Relaxed structures: Fm-3m TiN(100) on P4/nmm BiOCl(001)

8 cells of TiN(100) on 5 of BiOCl(001), with [010] along [120]; the film is strained by +2.8% and +2.8% in the plane and −0.9% along its normal. The learned potential PET-MAD placed the film on the substrate, for up to three pairs of terminations. DFT then relaxed up to 6 Å on each side of the interface, with the rest of the substrate held and the rest of the film rigid, and the same atoms of each slab alone.

The interface (30 Bi, 30 Cl, 48 N, 30 O and 48 Ti atoms), relaxed in r2SCAN+rVV10:
186
Lattice="3.8929 7.7858 0 -7.7858 3.8929 0 0 0 48" pbc="T T F"
Cl -5.84 3.897 7.412
Cl -1.947 3.897 7.412
Cl 1.946 3.897 7.412
Cl -1.947 7.79 7.412
Cl 1.946 7.79 7.412
Bi -0.005 1.946 8.787
Bi -3.898 5.839 8.787
Bi -0.005 5.839 8.787
Bi -3.898 9.732 8.787
Bi -0.005 9.732 8.787
O -0.001 0.004 10.042
O -1.948 1.949 10.04
O -3.894 3.897 10.042
O -0.001 3.897 10.042
O -5.841 5.842 10.04
O -1.948 5.842 10.04
O 1.945 5.842 10.04
O -3.894 7.79 10.042
O -0.001 7.79 10.042
O -1.948 9.735 10.04
Bi -5.841 3.898 11.29
Bi -1.949 3.898 11.29
Bi 1.944 3.898 11.29
Bi -1.949 7.79 11.29
Bi 1.944 7.79 11.29
Cl -3.893 1.946 12.63
Cl 0 1.947 12.63
Cl -3.893 5.839 12.63
Cl 0 5.839 12.63
Cl -3.893 9.732 12.63
Cl -5.839 3.893 14.805
Cl -1.947 3.893 14.805
Cl 1.947 3.893 14.805
Cl -1.947 7.786 14.805
Cl 1.947 7.786 14.805
Bi -3.893 1.946 16.135
Bi 0 1.947 16.135
Bi -3.893 5.839 16.135
Bi 0 5.839 16.135
Bi -3.893 9.732 16.135
O 0 0 17.393
O -1.947 1.946 17.393
O -3.893 3.893 17.393
O 0 3.893 17.393
O -5.839 5.839 17.393
O -1.947 5.839 17.393
O 1.947 5.839 17.393
O -3.893 7.786 17.393
O 0 7.786 17.393
O -1.946 9.732 17.393
Bi -5.839 3.893 18.651
Bi -1.947 3.893 18.651
Bi 1.947 3.893 18.651
Bi -1.947 7.786 18.651
Bi 1.947 7.786 18.651
Cl -3.893 1.946 19.981
Cl 0 1.947 19.981
Cl -3.893 5.839 19.981
Cl 0 5.839 19.981
Cl -3.893 9.732 19.981
Cl -5.839 3.893 22.156
Cl -1.947 3.893 22.156
Cl 1.947 3.893 22.156
Cl -1.947 7.786 22.156
Cl 1.947 7.786 22.156
Bi -3.889 1.949 23.46
Bi -0.001 1.951 23.46
Bi -3.892 5.836 23.459
Bi -0.004 5.839 23.46
Bi -3.893 9.733 23.469
O 0.006 0.015 24.724
O -1.929 1.946 24.727
O -3.895 3.877 24.728
O 0.001 3.911 24.727
O -5.838 5.84 24.742
O -1.964 5.842 24.728
O 1.931 5.845 24.724
O -3.899 7.769 24.724
O 0 7.788 24.742
O -1.931 9.729 24.724
Bi -5.829 3.887 25.939
Bi 1.936 3.899 25.938
Bi -1.953 7.777 25.938
Bi 1.953 7.797 25.938
Bi -1.946 3.894 25.971
Cl -3.896 9.728 27.249
Cl -3.73 1.92 27.43
Cl 0.034 2.108 27.425
Cl -3.923 5.676 27.436
Cl -0.164 5.878 27.431
N -0.971 0.969 30.147
N -4.896 2.947 30.147
N -1.937 3.917 30.105
N 1.012 4.889 30.147
N -5.838 5.869 30.147
N -2.913 6.877 30.147
N 0.002 7.814 30.147
Ti -3.003 1.95 30.181
Ti 0.026 2.856 30.186
Ti -3.913 4.984 30.175
Ti -0.875 5.888 30.179
N -3.886 9.759 30.198
Ti -6.809 3.861 30.276
Ti 2.014 6.84 30.273
Ti -4.861 7.875 30.276
Ti -2.003 8.789 30.279
Ti -1.017 1.076 32.244
N -2.924 1.979 32.187
N 0.001 2.94 32.188
Ti -4.771 3.002 32.24
N -6.808 3.913 32.218
Ti -1.954 3.929 32.202
N -3.883 4.901 32.186
Ti 0.894 4.866 32.243
Ti -5.822 5.86 32.245
N -0.963 5.863 32.187
Ti -2.876 6.742 32.239
N 1.959 6.839 32.218
N -4.861 7.821 32.218
Ti 0.019 7.803 32.245
N -1.95 8.787 32.218
Ti -3.901 9.768 32.287
N -0.97 1.007 34.33
Ti -2.944 1.931 34.288
N -4.858 2.947 34.327
Ti 0.049 2.917 34.288
Ti -6.81 3.901 34.311
N -1.938 3.918 34.315
Ti -3.932 4.922 34.287
N 0.974 4.888 34.33
N -5.837 5.869 34.333
Ti -0.939 5.911 34.287
N -2.911 6.839 34.327
Ti 1.971 6.835 34.309
Ti -4.854 7.832 34.311
N 0.002 7.815 34.333
Ti -1.962 8.793 34.312
N -3.887 9.759 34.356
Ti -0.97 1.001 36.408
N -2.912 1.974 36.384
Ti -4.862 2.947 36.408
N 0.007 2.947 36.384
N -6.805 3.921 36.384
Ti -1.943 3.92 36.408
N -3.886 4.894 36.384
Ti 0.977 4.893 36.408
Ti -5.836 5.867 36.408
N -0.966 5.867 36.384
Ti -2.916 6.84 36.408
N 1.954 6.84 36.384
N -4.859 7.814 36.384
Ti 0.004 7.813 36.408
N -1.939 8.787 36.384
Ti -3.889 9.76 36.408
N -0.966 1 38.492
Ti -2.914 1.972 38.472
N -4.859 2.947 38.492
Ti 0.006 2.946 38.472
Ti -6.807 3.919 38.472
N -1.94 3.92 38.492
Ti -3.887 4.892 38.472
N 0.98 4.893 38.492
N -5.833 5.866 38.492
Ti -0.968 5.865 38.472
N -2.913 6.84 38.492
Ti 1.952 6.839 38.472
Ti -4.861 7.812 38.472
N 0.007 7.813 38.492
Ti -1.941 8.785 38.472
N -3.886 9.759 38.492
Ti -0.966 0.999 40.446
Ti -4.859 2.945 40.446
Ti -1.939 3.919 40.446
Ti 0.981 4.892 40.446
Ti -5.832 5.865 40.446
Ti -2.912 6.838 40.446
Ti 0.008 7.811 40.446
Ti -3.885 9.758 40.446
N -2.91 1.975 40.602
N 0.01 2.948 40.602
N -6.803 3.921 40.602
N -3.884 4.894 40.602
N -0.964 5.868 40.602
N 1.956 6.841 40.602
N -4.857 7.814 40.602
N -1.937 8.787 40.602

The strained slab of Fm-3m TiN(100) alone (48 N and 48 Ti atoms), relaxed in r2SCAN+rVV10:
96
Lattice="3.8929 7.7858 0 -7.7858 3.8929 0 0 0 24" pbc="T T F"
N -0.979 1.013 6.759
N -4.846 2.945 6.76
N -1.945 3.912 6.759
N 0.993 4.892 6.759
N -5.826 5.885 6.759
N -2.925 6.853 6.759
N 0.013 7.832 6.759
N -3.891 9.752 6.76
Ti -2.911 1.98 6.921
Ti 0.007 2.953 6.907
Ti -6.805 3.927 6.888
Ti -3.885 4.899 6.905
Ti -0.966 5.871 6.888
Ti 1.953 6.845 6.905
Ti -4.86 7.818 6.921
Ti -1.939 8.791 6.906
Ti -0.901 0.969 8.899
N -2.912 1.98 8.855
Ti -4.925 2.987 8.899
N 0.007 2.953 8.857
N -6.805 3.926 8.857
Ti -1.909 3.993 8.899
N -3.885 4.899 8.858
Ti 0.917 4.935 8.899
Ti -5.862 5.805 8.899
N -0.966 5.872 8.857
Ti -2.847 6.811 8.899
N 1.954 6.846 8.858
N -4.859 7.819 8.855
Ti -0.024 7.752 8.899
N -1.939 8.792 8.857
Ti -3.854 9.832 8.899
Ti 0.007 2.953 10.946
Ti -6.805 3.927 10.939
Ti -3.884 4.899 10.944
Ti -0.965 5.871 10.939
Ti 1.954 6.846 10.944
Ti -1.938 8.791 10.946
N -0.976 1.012 10.98
Ti -2.911 1.98 10.959
N -4.848 2.946 10.98
N -1.943 3.914 10.98
N 0.991 4.892 10.98
N -5.827 5.884 10.98
N -2.923 6.852 10.98
Ti -4.86 7.818 10.958
N 0.012 7.83 10.98
N -3.89 9.753 10.98
N -2.91 1.979 13.034
N 0.01 2.953 13.034
N -6.803 3.926 13.034
N -3.883 4.899 13.034
N -0.964 5.872 13.034
N 1.956 6.846 13.034
N -4.857 7.819 13.034
N -1.937 8.792 13.034
Ti -0.967 1.006 13.058
Ti -4.86 2.952 13.058
Ti -1.94 3.926 13.058
Ti 0.979 4.899 13.058
Ti -5.833 5.872 13.058
Ti -2.914 6.845 13.058
Ti 0.006 7.819 13.058
Ti -3.887 9.765 13.058
N -0.964 1.005 15.142
Ti -2.912 1.978 15.122
N -4.857 2.952 15.142
Ti 0.008 2.951 15.122
Ti -6.805 3.924 15.122
N -1.937 3.925 15.142
Ti -3.885 4.897 15.122
N 0.982 4.898 15.142
N -5.83 5.872 15.142
Ti -0.965 5.871 15.122
N -2.91 6.845 15.142
Ti 1.955 6.844 15.122
Ti -4.858 7.817 15.122
N 0.009 7.818 15.142
Ti -1.938 8.79 15.122
N -3.884 9.764 15.142
Ti -0.963 1.004 17.096
Ti -4.856 2.95 17.096
Ti -1.937 3.924 17.096
Ti 0.983 4.897 17.096
Ti -5.83 5.87 17.096
Ti -2.91 6.843 17.096
Ti 0.01 7.817 17.096
Ti -3.883 9.763 17.096
N -2.908 1.98 17.252
N 0.012 2.953 17.252
N -6.801 3.927 17.252
N -3.881 4.9 17.252
N -0.961 5.873 17.252
N 1.958 6.846 17.252
N -4.854 7.819 17.252
N -1.935 8.793 17.252
